Relaxed structures from a DFT study of these cases:
- an O vacancy with added 2 F near the interface of amorphous SiO2 on amorphous InGaZnO4 (model 2)
- an O vacancy near the interface of amorphous SiO2 on amorphous InGaZnO4 (model 2)

They can include metastable forms and reference structures, such as a clean host or a free molecule. Learned potentials proposed many of the starting structures, and made any amorphous part.

A periodic cell (F2Ga20In20O149Si35Zn20), relaxed in r2SCAN:
246
Lattice="11 0 0 0 11 0 0 0 26.7144" pbc="T T T"
O 1.336 7.013 0.029
In 0.155 9.123 0.01
Zn 8.961 0.934 0.201
O 6.953 1.264 0.186
O 3.511 9.083 0.189
Zn 10.589 3.347 0.531
O 7.159 3.809 0.516
O 6.799 6.895 0.741
O 9.813 10.412 1.044
F 9.893 7.673 1.101
O 6.968 9.457 1.066
Ga 2.592 10.578 1.151
Zn 2.768 7.661 1.385
Zn 6.114 0.189 1.555
O 9.404 2.269 1.63
Zn 0.129 6.094 1.617
Zn 2.205 2.674 1.717
O 4.058 6.286 1.706
O 1.429 9.225 1.773
O 0.812 4.138 1.909
O 9.124 5.293 1.929
O 4.25 10.993 1.904
O 1.597 0.918 2.106
In 8.676 9.212 2.443
Zn 10.559 0.84 2.453
In 7.846 3.308 2.549
In 5.827 6.687 2.592
O 1.494 6.805 2.846
O 3.451 3.393 2.917
O 6.5 1.837 3.228
In 2.945 5.351 3.273
O 7.653 7.575 3.479
O 8.896 10.979 3.532
O 6.773 5.05 3.579
F 10.356 8.497 3.564
Ga 1.295 8.592 3.607
Ga 4.469 10.183 3.587
Ga 8.627 5.874 3.678
O 3.356 8.732 3.686
O 6.325 10.154 3.747
Zn 4.743 2.394 3.919
In 0.043 3.921 3.904
Zn 1.913 0.945 4.228
O 0.205 1.869 4.197
O 8.975 3.831 4.28
O 10.306 5.991 4.425
O 4.508 6.341 4.43
O 3.836 0.666 4.5
Ga 7.312 0.651 4.495
O 0.991 10.2 4.646
Zn 10.157 0.28 5.089
O 1.701 4.711 5.105
Zn 6.855 8.641 5.121
Ga 5.782 5.16 5.28
Ga 3.598 7.79 5.397
O 4.61 3.658 5.507
O 1.643 7.845 5.496
O 8.606 1.345 5.694
O 4.945 9.08 5.875
Ga 2.843 3.648 6.14
O 8.238 9.562 6.1
O 6.15 0.983 6.228
In 0.271 6.355 6.207
O 6.605 6.773 6.151
O 2.412 1.838 6.346
In 9.004 3.281 6.381
O 7.031 4.268 6.417
Ga 1.047 9.567 6.45
In 4.226 0.165 6.528
O 10.945 0.053 6.936
O 3.837 6.795 6.998
O 9.506 5.339 7.171
Zn 7.855 0.416 7.309
Zn 6.15 2.714 7.264
O 2.653 9.908 7.274
Ga 0.881 1.548 7.414
O 10.892 3.094 7.351
Ga 7.694 5.839 7.352
Zn 5.463 7.812 7.429
O 10.838 8.365 7.453
Ga 9.011 8.867 7.576
O 2.876 4.166 7.892
O 8.033 2.316 8.13
O 1.039 6.104 8.223
Ga 2.951 5.998 8.369
O 8.174 7.443 8.392
O 4.39 0.651 8.598
Zn 10.918 4.53 8.669
O 8.35 10.161 8.785
Zn 3.321 2.54 8.874
O 5.4 3.083 9
O 5.391 8.773 9.017
O 1.634 1.497 9.096
O 7.169 5.267 9.089
Ga 0.631 7.856 9.237
In 3.512 9.736 9.172
O 2.541 7.771 9.561
Ga 8.568 2.728 9.817
O 4.169 5.806 9.796
Ga 8.694 6.197 9.829
Ga 5.627 4.664 9.925
O 0.48 9.611 10.034
Zn 9.81 10.603 10.018
O 9.932 1.537 10.175
O 9.47 4.405 10.168
O 10.31 7.094 10.252
In 7.014 8.954 10.267
In 5.264 1.362 10.422
Ga 0.66 2.02 10.536
O 3.689 2.674 10.848
O 1.021 3.83 10.865
O 7.33 2.171 11.104
Ga 3.677 7.102 11.129
O 3.469 10.614 11.059
O 7.861 7.143 11.191
O 6.078 10.633 11.294
O 8.712 9.752 11.513
Ga 2.72 3.924 11.672
In 1.549 10.134 11.742
O 5.882 4.756 11.759
Zn 10.562 4.695 11.928
O 5.285 7.883 11.854
O 0.892 1.118 12.109
O 2.971 5.698 12.234
In 9.639 7.969 12.254
O 2.69 8.282 12.282
In 7.618 0.404 12.429
Zn 6.906 3.404 12.675
In 4.387 9.662 12.742
In 6.669 6.432 12.77
O 10.755 6.32 12.868
Zn 1.45 7.054 13.161
O 0.29 9.082 13.298
O 2.594 3.425 13.444
O 6.182 1.841 13.483
O 8.068 4.745 13.537
O 10.332 3.471 13.614
O 8.146 7.593 13.839
O 2.436 10.505 13.801
O 8.971 0.712 13.852
In 0.946 2.113 13.902
O 5.6 10.477 14.181
In 3.468 5.092 14.258
O 5.275 6.238 14.416
Si 1.132 9.866 14.483
Si 9.164 4.104 14.578
Si 5.612 0.992 14.751
O 0.166 0.081 15.001
O 2.161 6.51 15.065
Si 9.524 10.98 15.145
O 4.159 1.545 15.226
O 8.292 3.031 15.433
Si 8.156 8.112 15.369
O 8.984 9.486 15.355
O 4.015 8.248 15.62
O 1.64 2.471 15.75
Si 5.292 7.255 15.714
O 9.848 5.018 15.756
O 6.59 8.173 15.812
O 1.425 8.921 15.754
O 6.598 1.141 16.044
Si 2.509 7.768 16.043
Si 3.17 2.418 16.137
O 3.874 3.997 16.154
O 9.192 0.788 16.496
Si 7.984 1.853 16.488
O 8.834 7.224 16.518
O 5.088 6.236 16.961
Si 9.398 5.834 17.086
Si 4.662 4.75 17.419
O 2.533 7.483 17.619
O 3.199 1.948 17.672
O 5.941 3.894 17.811
O 8.265 5.053 17.939
O 7.976 2.405 18.003
O 10.569 6.186 18.149
O 0.78 0.774 18.407
Si 7.404 3.816 18.509
O 3.673 4.811 18.669
Si 2.053 1.759 18.79
Si 2.587 7.901 19.18
O 1.431 3.174 19.262
O 9.892 9.766 19.257
O 2.991 9.445 19.412
Si 10.88 0.045 19.559
Si 10.868 6.541 19.709
O 1.152 7.511 19.79
O 2.922 1.062 19.974
O 3.677 7.042 19.99
O 7.329 3.819 20.114
Si 3.816 5.451 20.158
O 9.945 1.132 20.34
O 9.71 7.421 20.445
O 0.125 5.131 20.486
Si 2.583 10.577 20.511
Si 9.317 8.986 20.608
O 0.985 10.501 20.628
Si 1.272 3.99 20.651
O 5.26 5.238 20.779
O 2.655 4.756 21.031
O 7.729 9.037 20.985
Si 6.511 4.431 21.372
Si 9.406 0.594 21.782
O 0.999 2.874 21.787
O 9.849 9.986 21.832
O 7.784 0.531 21.888
O 3.235 10.387 21.946
O 7.441 5.461 22.167
Si 7.282 10.002 22.246
O 5.913 3.252 22.296
O 5.698 9.825 22.364
O 10.038 1.532 22.929
Si 4.416 10.548 23.016
Si 0.469 2.26 23.173
O 4.841 1.072 23.317
O 9.702 5.039 23.396
O 8.825 7.418 23.366
Si 8.306 5.88 23.461
Si 5.314 2.575 23.615
O 7.916 9.757 23.731
O 1.392 1.19 23.989
O 3.971 3.322 24.199
O 0.484 3.461 24.243
O 1.032 5.977 24.376
Si 8.917 8.664 24.401
O 3.898 9.853 24.368
Si 10.831 4.896 24.516
O 6.457 2.667 24.772
O 7.52 5.578 24.811
O 10.382 9.134 24.829
O 3.287 7.318 24.959
Si 2.143 6.311 25.512
Si 4.058 8.674 25.454
Si 1.197 1.227 25.615
O 5.651 8.424 25.584
Si 3.473 3.436 25.732
O 8.225 8.192 25.812
O 2.842 4.898 25.994
O 10.229 4.89 26.049
O 10.728 1.691 26.114
O 2.306 2.357 26.228
O 1.6 10.796 26.241
Si 6.33 2.693 26.39
Si 6.847 8.306 26.641
O 4.73 2.981 26.681
In 8.254 5.569 26.703

A periodic cell (F2Ga20In20O149Si35Zn20), relaxed in r2SCAN:
246
Lattice="11 0 0 0 11 0 0 0 26.7144" pbc="T T T"
In 8.335 5.692 0.037
In 0.036 9.157 0.011
O 6.953 1.367 0.132
O 3.491 9.065 0.134
Zn 8.921 0.966 0.21
Zn 10.564 3.304 0.508
O 7.188 3.924 0.523
F 9.95 7.396 0.677
O 6.853 7.014 0.777
O 6.764 9.597 1.01
O 9.675 10.389 1.071
Ga 2.553 10.531 1.105
Zn 2.798 7.63 1.323
Zn 0.315 5.997 1.359
Zn 5.988 0.427 1.486
O 9.354 2.311 1.635
Zn 2.182 2.626 1.714
O 4.022 6.229 1.698
O 1.387 9.162 1.724
O 0.792 4.094 1.89
O 4.196 10.976 1.887
O 9.124 5.367 2.016
O 1.544 0.865 2.053
Zn 10.495 0.882 2.481
In 8.313 9.458 2.482
In 7.862 3.453 2.646
In 5.822 6.543 2.555
O 1.448 6.755 2.822
O 3.394 3.354 2.935
O 6.484 1.832 3.196
F 10.051 8.229 3.171
In 2.93 5.324 3.302
Ga 9.053 6.549 3.433
O 7.534 7.636 3.449
O 6.536 4.869 3.529
O 8.886 0.087 3.566
Ga 1.363 8.519 3.56
Ga 4.501 10.159 3.559
O 3.355 8.721 3.664
O 6.365 10.158 3.768
Zn 4.742 2.413 3.913
In 0.014 3.881 3.904
Zn 1.902 0.815 4.132
O 0.265 1.802 4.208
O 9.05 3.556 4.353
O 4.471 6.322 4.445
O 3.81 0.623 4.472
Ga 7.284 0.724 4.542
O 10.283 5.92 4.564
O 0.861 10.051 4.564
Zn 10.139 0.29 5.13
O 1.678 4.663 5.124
Zn 6.817 8.617 5.192
Ga 5.79 5.114 5.253
Ga 3.607 7.761 5.406
O 4.598 3.619 5.537
O 1.653 7.783 5.478
O 8.583 1.265 5.81
O 4.936 9.064 5.867
O 8.333 9.437 6.022
O 6.12 0.978 6.235
Ga 2.834 3.605 6.155
O 6.578 6.735 6.163
In 0.305 6.294 6.292
O 2.457 1.794 6.415
In 9.017 3.246 6.424
O 7.039 4.239 6.411
Ga 1.042 9.499 6.415
In 4.184 0.176 6.52
O 10.992 0.006 6.911
O 3.811 6.796 7.029
O 2.646 9.868 7.245
Zn 6.125 2.724 7.274
O 9.519 5.294 7.261
Ga 7.698 5.804 7.341
Zn 7.813 0.419 7.39
Ga 0.903 1.497 7.44
O 10.907 3.04 7.407
Zn 5.456 7.766 7.452
O 10.86 8.321 7.468
Ga 9.02 8.823 7.562
O 2.866 4.141 7.905
O 8.001 2.317 8.173
O 1.051 6.069 8.29
Ga 2.958 5.962 8.391
O 8.166 7.417 8.388
O 4.387 0.625 8.601
Zn 10.938 4.475 8.736
O 8.346 10.127 8.763
Zn 3.305 2.51 8.882
O 5.378 3.067 9.018
O 5.389 8.765 9.013
O 1.634 1.437 9.133
O 7.158 5.247 9.09
In 3.505 9.723 9.16
Ga 0.635 7.842 9.265
O 2.542 7.777 9.59
O 4.168 5.795 9.815
Ga 8.69 6.176 9.819
Ga 8.555 2.721 9.851
Ga 5.625 4.648 9.938
Zn 9.792 10.584 10.021
O 0.463 9.595 10.057
O 9.916 1.517 10.187
O 9.451 4.389 10.213
O 10.3 7.08 10.261
In 6.995 8.928 10.283
In 5.243 1.344 10.435
Ga 0.647 1.998 10.55
O 3.665 2.653 10.862
O 1.007 3.818 10.853
O 7.314 2.158 11.126
Ga 3.671 7.103 11.141
O 3.47 10.598 11.059
O 7.858 7.124 11.189
O 6.072 10.621 11.305
O 8.695 9.74 11.511
Ga 2.707 3.92 11.672
In 1.551 10.131 11.748
O 5.873 4.745 11.774
Zn 10.551 4.687 11.946
O 5.288 7.88 11.853
O 0.882 1.111 12.126
O 2.958 5.695 12.235
In 9.639 7.959 12.247
O 2.696 8.28 12.312
In 7.61 0.394 12.44
Zn 6.903 3.398 12.689
In 6.672 6.424 12.773
In 4.387 9.659 12.753
O 10.757 6.316 12.878
Zn 1.444 7.059 13.182
O 0.286 9.082 13.306
O 2.583 3.43 13.447
O 6.183 1.837 13.498
O 8.069 4.742 13.544
O 10.329 3.46 13.623
O 8.147 7.596 13.835
O 2.43 10.514 13.808
O 8.965 0.717 13.859
In 0.949 2.108 13.916
O 5.602 10.474 14.193
In 3.466 5.098 14.257
O 5.273 6.245 14.414
Si 1.127 9.87 14.488
Si 9.164 4.101 14.586
Si 5.613 0.989 14.764
O 0.161 0.086 15.01
O 2.167 6.513 15.085
O 4.156 1.543 15.225
Si 9.519 10.989 15.154
O 8.288 3.039 15.45
Si 8.161 8.116 15.365
O 8.979 9.495 15.357
O 4.02 8.259 15.616
Si 5.295 7.263 15.711
O 1.649 2.486 15.759
O 9.861 5.019 15.751
O 6.597 8.174 15.812
O 1.426 8.926 15.759
O 6.592 1.148 16.062
Si 3.182 2.432 16.136
O 3.898 4.004 16.149
Si 2.517 7.781 16.052
O 9.186 0.795 16.506
Si 7.978 1.861 16.505
O 8.849 7.23 16.51
O 5.094 6.248 16.96
Si 9.416 5.842 17.078
Si 4.669 4.763 17.422
O 2.555 7.52 17.631
O 3.221 1.974 17.673
O 5.947 3.921 17.846
O 8.283 5.065 17.931
O 7.971 2.42 18.019
O 10.592 6.195 18.136
O 0.804 0.782 18.376
Si 7.419 3.841 18.522
O 3.664 4.833 18.659
Si 2.061 1.781 18.773
O 1.424 3.189 19.247
Si 2.599 7.925 19.196
O 9.917 9.771 19.211
O 3.014 9.463 19.45
Si 10.895 0.057 19.521
Si 10.88 6.556 19.697
O 1.156 7.535 19.79
O 2.926 1.093 19.963
O 3.676 7.051 20.006
O 7.378 3.88 20.131
Si 3.818 5.459 20.154
O 9.949 1.149 20.281
O 9.71 7.431 20.417
O 0.135 5.149 20.482
Si 2.586 10.617 20.517
Si 1.273 3.999 20.641
Si 9.317 8.998 20.556
O 0.987 10.529 20.613
O 5.268 5.246 20.761
O 7.723 9.049 20.905
O 2.662 4.753 21.027
Si 6.521 4.46 21.378
Si 9.383 0.612 21.712
O 7.759 0.552 21.771
O 0.989 2.884 21.775
O 9.831 10.006 21.778
O 3.222 10.489 21.967
Si 7.257 10.027 22.148
O 7.394 5.494 22.233
O 5.918 3.248 22.258
O 5.673 9.82 22.262
O 10.003 1.539 22.875
Si 4.447 10.569 22.993
Si 0.436 2.253 23.145
O 4.981 1.046 23.353
O 9.667 5.087 23.424
O 8.795 7.483 23.381
Si 8.284 5.947 23.502
Si 5.364 2.584 23.601
O 7.88 9.829 23.643
O 1.354 1.183 23.964
O 3.973 3.256 24.16
O 0.421 3.441 24.228
O 1.034 5.952 24.325
O 3.917 9.866 24.336
Si 8.87 8.766 24.373
Si 10.818 4.895 24.51
O 6.499 2.809 24.748
O 3.286 7.315 24.849
O 10.342 9.231 24.797
O 7.542 5.693 24.885
Si 2.184 6.279 25.42
Si 4.037 8.661 25.394
O 5.613 8.359 25.54
Si 1.18 1.205 25.591
Si 3.486 3.398 25.693
O 8.165 8.413 25.805
O 2.869 4.869 25.905
O 10.716 1.66 26.117
O 10.269 4.884 26.067
O 2.317 2.32 26.2
O 1.56 10.761 26.206
Si 6.373 2.827 26.37
Si 6.785 8.397 26.624
O 4.753 3.018 26.658
O 1.438 6.959 26.686

A periodic cell (F2Ga20In20O149Si35Zn20, charge +3, net moment 1 μB), relaxed in r2SCAN:
246
Lattice="11 0 0 0 11 0 0 0 26.7144" pbc="T T T"
In 0.103 9.138 0.022
O 6.953 1.239 0.144
O 1.331 6.992 0.055
Zn 8.957 0.952 0.207
O 3.525 9.052 0.234
Zn 10.592 3.332 0.508
O 7.167 3.765 0.507
O 6.741 6.806 0.734
O 6.964 9.361 1.05
O 9.792 10.436 1.117
Zn 5.936 10.982 1.099
F 9.917 7.717 1.195
Ga 2.578 10.586 1.161
Zn 2.706 7.695 1.417
Zn 0.113 6.044 1.477
O 9.416 2.284 1.657
Zn 2.247 2.676 1.66
O 3.986 6.346 1.738
O 1.428 9.207 1.798
O 4.253 0.009 1.881
O 0.842 4.145 1.884
O 9.113 5.288 1.887
O 1.628 0.92 2.155
Zn 10.597 0.882 2.446
In 7.859 3.35 2.546
In 8.651 9.245 2.485
In 5.823 6.705 2.597
O 1.458 6.829 2.854
O 3.406 3.379 2.972
In 2.951 5.346 3.312
O 6.55 1.98 3.386
O 7.683 7.591 3.489
O 8.938 0.032 3.609
O 6.789 5.09 3.577
Ga 8.672 5.913 3.62
F 10.347 8.573 3.65
Ga 4.536 10.22 3.569
Ga 1.268 8.657 3.657
O 3.346 8.805 3.703
O 6.384 10.14 3.781
Zn 4.769 2.45 3.941
In 0.086 3.912 3.856
O 0.204 1.879 4.224
Zn 1.964 1.017 4.267
O 9.033 3.932 4.296
O 10.439 6.035 4.278
O 4.529 6.379 4.419
O 3.895 0.684 4.509
Ga 7.294 0.687 4.498
O 0.965 10.27 4.691
Zn 10.186 0.27 5.106
O 1.707 4.751 5.117
Zn 6.894 8.661 5.167
Ga 5.822 5.197 5.284
Ga 3.611 7.834 5.386
O 4.626 3.714 5.549
O 1.632 7.885 5.486
O 8.683 1.339 5.721
O 4.965 9.101 5.892
O 8.294 9.575 6.142
O 6.238 0.993 6.226
Ga 2.857 3.695 6.161
In 0.306 6.345 6.204
O 6.616 6.813 6.183
O 2.405 1.885 6.297
In 9.057 3.347 6.392
O 7.073 4.298 6.408
In 4.292 0.155 6.522
Ga 1.067 9.587 6.497
O 10.942 0.099 6.925
O 9.531 5.408 6.976
O 3.814 6.807 6.967
Zn 6.169 2.758 7.235
Zn 7.888 0.407 7.344
Ga 7.754 5.884 7.338
O 2.677 9.95 7.275
Ga 0.903 1.593 7.398
O 10.907 3.134 7.42
Zn 5.44 7.804 7.445
O 10.892 8.415 7.515
Ga 9.058 8.886 7.627
O 2.808 4.193 7.924
O 8.037 2.324 8.096
O 1.034 6.139 8.261
Ga 2.956 6.047 8.375
O 8.332 7.407 8.437
O 4.443 0.678 8.57
Zn 0.203 4.445 8.832
O 8.343 10.159 8.823
Zn 3.356 2.555 8.852
O 5.404 3.124 8.961
O 5.404 8.782 9.015
O 1.687 1.469 9.059
O 7.212 5.28 9.062
In 3.544 9.78 9.176
Ga 0.67 7.88 9.279
O 2.567 7.811 9.55
Ga 8.581 2.721 9.799
O 4.21 5.854 9.763
Ga 5.658 4.699 9.892
Ga 8.714 6.166 9.883
O 9.967 1.554 10.114
O 0.418 9.6 10.103
Zn 9.762 10.633 10.094
O 9.48 4.398 10.167
In 6.976 8.961 10.325
In 5.292 1.408 10.413
O 10.384 7.069 10.386
Ga 0.707 1.973 10.501
O 3.696 2.704 10.816
O 1.029 3.828 10.75
O 3.46 10.658 11.049
O 7.333 2.171 11.079
Ga 3.736 7.121 11.122
O 7.899 7.159 11.212
O 6.046 10.663 11.287
Ga 2.724 3.961 11.633
O 8.652 9.796 11.563
O 5.91 4.782 11.716
In 1.564 10.138 11.75
O 5.341 7.919 11.844
Zn 10.495 4.51 11.921
O 0.88 1.118 12.092
O 2.985 5.724 12.21
O 2.745 8.312 12.246
In 9.589 8.075 12.316
In 7.515 0.412 12.523
O 10.856 6.322 12.531
Zn 6.916 3.423 12.643
In 4.398 9.699 12.74
In 6.684 6.424 12.787
Zn 1.526 7.094 13.146
O 0.326 8.972 13.323
O 2.531 3.45 13.385
O 6.128 1.919 13.483
O 8.116 4.741 13.471
O 10.369 3.516 13.627
O 8.986 0.776 13.81
O 2.413 10.493 13.784
In 0.953 2.084 13.903
O 8.227 7.502 13.87
O 5.657 10.543 14.13
In 3.441 5.06 14.277
O 5.254 6.208 14.382
Si 1.127 9.844 14.498
Si 9.161 4.125 14.583
Si 5.591 1.049 14.76
O 0.142 0.064 14.945
O 2.121 6.531 15.011
Si 9.498 0.009 15.107
O 4.118 1.53 15.23
O 8.928 9.517 15.239
O 8.308 3.043 15.418
Si 8.162 8.114 15.378
O 4.002 8.222 15.582
O 1.622 2.482 15.735
O 9.809 5.107 15.714
Si 5.278 7.225 15.69
O 6.579 8.145 15.737
O 1.428 8.931 15.779
O 6.589 1.191 16.032
Si 2.501 7.76 16.046
Si 3.14 2.404 16.168
O 3.843 3.982 16.156
O 9.176 0.787 16.468
Si 7.987 1.874 16.49
O 8.857 7.305 16.566
O 5.077 6.212 16.931
Si 9.373 5.872 17.097
Si 4.647 4.734 17.426
O 2.536 7.454 17.609
O 3.154 1.922 17.689
O 5.923 3.863 17.789
O 8.204 5.082 17.881
O 8.003 2.432 17.992
O 10.544 6.154 18.166
O 0.74 0.76 18.441
Si 7.388 3.83 18.492
O 3.662 4.803 18.67
Si 2.019 1.736 18.827
Si 2.568 7.888 19.18
O 1.412 3.16 19.286
O 9.853 9.753 19.291
O 2.963 9.433 19.411
Si 10.848 0.026 19.598
Si 10.849 6.526 19.727
O 1.128 7.501 19.771
O 2.895 1.038 20.002
O 3.656 7.031 19.991
O 7.322 3.827 20.092
Si 3.801 5.443 20.166
O 9.916 1.108 20.393
O 0.114 5.123 20.512
O 9.689 7.399 20.464
Si 2.555 10.548 20.529
Si 9.29 8.962 20.639
Si 1.26 3.983 20.67
O 0.957 10.474 20.657
O 5.252 5.239 20.774
O 2.648 4.741 21.044
O 7.702 9.007 21.025
Si 6.5 4.424 21.352
Si 9.386 0.56 21.832
O 0.984 2.875 21.82
O 9.822 9.95 21.879
O 7.765 0.496 21.971
O 3.203 10.347 21.971
O 7.449 5.442 22.143
O 5.9 3.241 22.276
Si 7.253 9.963 22.285
O 5.668 9.794 22.413
O 10.035 1.498 22.979
Si 4.384 10.533 23.03
Si 0.462 2.236 23.188
O 4.805 1.061 23.325
O 9.69 4.966 23.415
Si 8.308 5.834 23.438
O 8.876 7.359 23.383
Si 5.295 2.564 23.585
O 7.865 9.673 23.782
O 1.395 1.163 24.009
O 3.957 3.317 24.193
O 0.489 3.42 24.296
O 1.022 5.959 24.392
Si 8.906 8.605 24.407
O 3.878 9.866 24.419
Si 10.833 4.863 24.517
O 6.437 2.66 24.752
O 7.486 5.538 24.776
O 10.344 9.143 24.864
O 3.268 7.306 24.991
Si 2.135 6.283 25.52
Si 4.045 8.657 25.461
Si 1.195 1.207 25.62
O 5.64 8.403 25.59
Si 3.47 3.419 25.72
O 8.24 8.067 25.829
O 2.832 4.875 26.02
O 10.244 4.894 26.07
O 10.731 1.655 26.158
O 2.311 2.329 26.254
O 1.583 10.773 26.278
Si 6.318 2.682 26.36
In 8.229 5.52 26.646
Si 6.843 8.203 26.617
O 4.723 2.96 26.685

A periodic cell (F2Ga20In20O149Si35Zn20, charge +4), relaxed in r2SCAN:
246
Lattice="11 0 0 0 11 0 0 0 26.7144" pbc="T T T"
O 1.32 7.023 0.046
In 0.109 9.151 0.011
O 6.957 1.267 0.143
Zn 8.96 0.974 0.196
O 3.534 9.052 0.251
Zn 10.598 3.353 0.511
O 7.171 3.789 0.515
O 6.76 6.825 0.737
O 6.965 9.383 1.049
Zn 5.944 0.008 1.095
O 9.801 10.457 1.112
F 9.91 7.746 1.195
Ga 2.591 10.598 1.162
Zn 2.698 7.706 1.424
Zn 0.114 6.073 1.489
O 9.422 2.298 1.656
Zn 2.241 2.677 1.654
O 3.986 6.352 1.711
O 1.429 9.23 1.795
O 4.26 0.027 1.883
O 0.855 4.158 1.897
O 9.132 5.306 1.9
O 1.636 0.92 2.189
Zn 10.578 0.88 2.446
In 7.856 3.349 2.546
In 8.653 9.251 2.475
In 5.815 6.706 2.584
O 1.477 6.854 2.826
O 3.402 3.368 2.974
In 2.927 5.344 3.274
O 6.549 1.972 3.387
O 7.665 7.608 3.483
O 8.935 0.027 3.608
O 6.795 5.095 3.569
Ga 8.654 5.933 3.62
Ga 4.531 10.218 3.564
Ga 1.266 8.648 3.658
F 10.347 8.576 3.651
O 3.352 8.797 3.689
O 6.376 10.143 3.801
Zn 4.765 2.431 3.934
In 0.069 3.934 3.859
O 0.199 1.878 4.207
Zn 1.961 1.037 4.296
O 9.025 3.889 4.3
O 10.379 6.032 4.332
O 4.51 6.357 4.399
O 3.882 0.67 4.522
Ga 7.303 0.687 4.506
O 0.97 10.274 4.69
Zn 10.187 0.271 5.109
O 1.701 4.758 5.094
Zn 6.879 8.655 5.16
Ga 5.808 5.188 5.265
Ga 3.603 7.808 5.375
O 4.629 3.69 5.546
O 1.635 7.883 5.482
O 8.688 1.335 5.745
O 4.958 9.08 5.883
Ga 2.848 3.701 6.133
O 6.23 0.986 6.23
O 2.359 1.896 6.247
In 0.273 6.361 6.214
O 6.602 6.802 6.151
O 8.265 9.588 6.152
In 9.037 3.353 6.396
O 7.057 4.289 6.397
In 4.314 0.113 6.534
Ga 1.064 9.582 6.495
O 10.952 0.099 6.929
O 3.823 6.789 6.962
O 9.509 5.405 7.057
Zn 6.143 2.749 7.212
Zn 7.928 0.409 7.342
Ga 7.716 5.877 7.337
O 2.677 9.944 7.277
Ga 0.888 1.611 7.393
O 10.878 3.137 7.42
Zn 5.441 7.793 7.447
O 10.863 8.395 7.474
Ga 9.032 8.866 7.634
O 2.844 4.169 7.903
O 7.971 2.317 8.119
O 1.045 6.115 8.228
Ga 2.956 6.032 8.371
O 8.197 7.434 8.418
O 4.418 0.686 8.586
Zn 0.105 4.485 8.828
O 8.361 10.174 8.811
Zn 3.387 2.55 8.851
O 5.373 3.118 8.949
O 1.705 1.531 9.044
O 5.4 8.817 8.987
O 7.202 5.238 9.056
In 3.515 9.752 9.189
Ga 0.651 7.871 9.262
O 2.555 7.781 9.545
Ga 8.576 2.712 9.823
O 4.2 5.832 9.768
Ga 8.705 6.166 9.85
Ga 5.656 4.697 9.919
O 0.472 9.625 10.043
O 9.975 1.535 10.058
Zn 9.777 10.603 10.102
O 9.478 4.386 10.174
O 10.319 7.096 10.262
In 6.964 8.905 10.333
In 5.297 1.35 10.451
Ga 0.693 1.996 10.496
O 3.729 2.712 10.805
O 1.033 3.837 10.763
O 7.323 2.137 11.078
Ga 3.716 7.095 11.138
O 3.468 10.63 11.062
O 7.873 7.11 11.202
O 6.057 10.612 11.298
O 8.676 9.737 11.536
Ga 2.719 3.951 11.64
O 5.909 4.745 11.734
O 5.323 7.894 11.834
In 1.551 10.128 11.752
Zn 10.528 4.6 11.951
O 0.892 1.12 12.07
O 2.992 5.698 12.227
In 9.624 7.981 12.286
O 2.72 8.282 12.26
In 7.523 0.341 12.543
Zn 6.937 3.391 12.664
O 10.844 6.317 12.7
In 6.691 6.398 12.802
In 4.381 9.655 12.78
Zn 1.492 7.074 13.194
O 0.326 9.022 13.301
O 2.583 3.401 13.384
O 6.132 1.877 13.47
O 8.118 4.727 13.478
O 10.367 3.481 13.614
O 9.005 0.737 13.8
O 8.202 7.53 13.847
O 2.437 10.493 13.78
In 0.947 2.075 13.896
O 5.676 10.512 14.13
In 3.457 5.048 14.287
O 5.262 6.212 14.387
Si 1.143 9.85 14.491
Si 9.177 4.105 14.58
Si 5.606 1.019 14.762
O 0.171 0.08 14.953
O 2.158 6.516 15.04
Si 9.523 10.993 15.112
O 4.134 1.5 15.237
O 8.966 9.5 15.265
O 8.306 3.024 15.403
Si 8.175 8.106 15.37
O 4.021 8.233 15.581
O 1.654 2.512 15.712
O 9.834 5.06 15.726
Si 5.295 7.23 15.696
O 6.596 8.147 15.753
O 1.439 8.919 15.758
O 6.606 1.165 16.028
Si 2.522 7.764 16.053
Si 3.17 2.398 16.162
O 3.883 3.966 16.154
O 9.197 0.785 16.464
Si 7.998 1.862 16.486
O 8.871 7.268 16.535
O 5.087 6.212 16.933
Si 9.39 5.848 17.091
Si 4.663 4.735 17.43
O 2.553 7.485 17.62
O 3.144 1.911 17.681
O 5.931 3.865 17.818
O 8.224 5.067 17.888
O 8.006 2.42 17.989
O 10.555 6.152 18.164
O 0.739 0.761 18.435
Si 7.404 3.82 18.5
O 3.653 4.812 18.656
Si 2.014 1.742 18.824
Si 2.571 7.896 19.193
O 1.405 3.163 19.281
O 9.851 9.761 19.285
O 2.959 9.441 19.444
Si 10.836 0.04 19.587
Si 10.853 6.529 19.722
O 1.124 7.516 19.773
O 2.885 1.048 20.007
O 3.652 7.032 20.003
O 7.35 3.815 20.104
Si 3.807 5.442 20.154
O 9.903 1.121 20.381
O 0.125 5.134 20.518
O 9.686 7.403 20.456
Si 2.549 10.561 20.547
Si 9.288 8.962 20.624
Si 1.267 3.989 20.667
O 5.267 5.234 20.739
O 0.943 10.503 20.666
O 2.663 4.731 21.039
O 7.708 9.021 21.034
Si 6.508 4.426 21.342
Si 9.384 0.582 21.824
O 0.989 2.88 21.817
O 9.827 9.961 21.867
O 7.767 0.509 21.971
O 3.188 10.374 21.996
O 7.441 5.454 22.145
O 5.896 3.255 22.276
Si 7.245 9.981 22.287
O 5.662 9.817 22.42
O 10.043 1.503 22.975
Si 4.38 10.557 23.046
Si 0.468 2.247 23.186
O 4.804 1.082 23.344
O 9.684 4.978 23.418
Si 8.304 5.846 23.434
O 8.872 7.373 23.381
Si 5.292 2.589 23.589
O 7.872 9.692 23.777
O 1.401 1.178 24.014
O 3.955 3.342 24.2
O 0.486 3.43 24.295
O 1.018 5.973 24.387
Si 8.909 8.62 24.403
O 3.883 9.885 24.439
Si 10.832 4.875 24.515
O 6.437 2.693 24.755
O 7.487 5.563 24.783
O 10.351 9.158 24.853
O 3.265 7.323 24.993
Si 2.126 6.302 25.517
Si 4.05 8.664 25.465
Si 1.204 1.227 25.623
O 5.644 8.41 25.593
Si 3.471 3.447 25.726
O 8.248 8.093 25.83
O 2.819 4.896 26.028
O 10.248 4.907 26.072
O 10.742 1.671 26.168
O 2.316 2.348 26.267
O 1.595 10.795 26.288
Si 6.32 2.711 26.361
Si 6.85 8.222 26.618
O 4.726 2.991 26.693
In 8.242 5.535 26.651
